Relaxed crystal structures

VSiO3 (C2/c), relaxed in r2SCAN+U:
{"group": "C2/c", "cell": {"a": 9.578, "b": 8.984, "c": 4.973, "beta": 100.28}, "sites": [["V", "4e", 0, 0.9064, 0.25], ["V", "4e", 0, 0.2737, 0.25], ["Si", "8f", 0.2993, 0.0897, 0.2084], ["O", "8f", 0.1272, 0.0928, 0.1483], ["O", "8f", 0.3752, 0.2321, 0.3547], ["O", "8f", 0.3525, 0.0566, 0.9109]]}

V2B2O5 (P21/c), relaxed in r2SCAN+U:
{"group": "P2_1/c", "cell": {"a": 9.257, "b": 3.165, "c": 12.744, "beta": 104.08}, "sites": [["V", "4e", 0.3441, 0.7092, 0.5964], ["V", "4e", 0.105, 0.2407, 0.1881], ["B", "4e", 0.3602, 0.6932, 0.3386], ["B", "4e", 0.1706, 0.3225, 0.4347], ["O", "4e", 0.0584, 0.2352, 0.3464], ["O", "4e", 0.1768, 0.2237, 0.5397], ["O", "4e", 0.2646, 0.7279, 0.2382], ["O", "4e", 0.3001, 0.5405, 0.4241], ["O", "4e", 0.5039, 0.7949, 0.3626]]}

V2B2O5 (Pna21), relaxed in r2SCAN+U:
{"group": "Pna2_1", "cell": {"a": 13.024, "b": 4.318, "c": 5.733}, "sites": [["V", "4a", 0.0264, 0.0209, 0], ["V", "4a", 0.104, 0.518, 0.2695], ["B", "4a", 0.1446, 0.5716, 0.8065], ["B", "4a", 0.1785, 0.0806, 0.5418], ["O", "4a", 0.0432, 0.5066, 0.9308], ["O", "4a", 0.1124, 0.0176, 0.3233], ["O", "4a", 0.131, 0.9042, 0.7376], ["O", "4a", 0.1635, 0.4079, 0.5939], ["O", "4a", 0.2165, 0.5069, 0.9995]]}
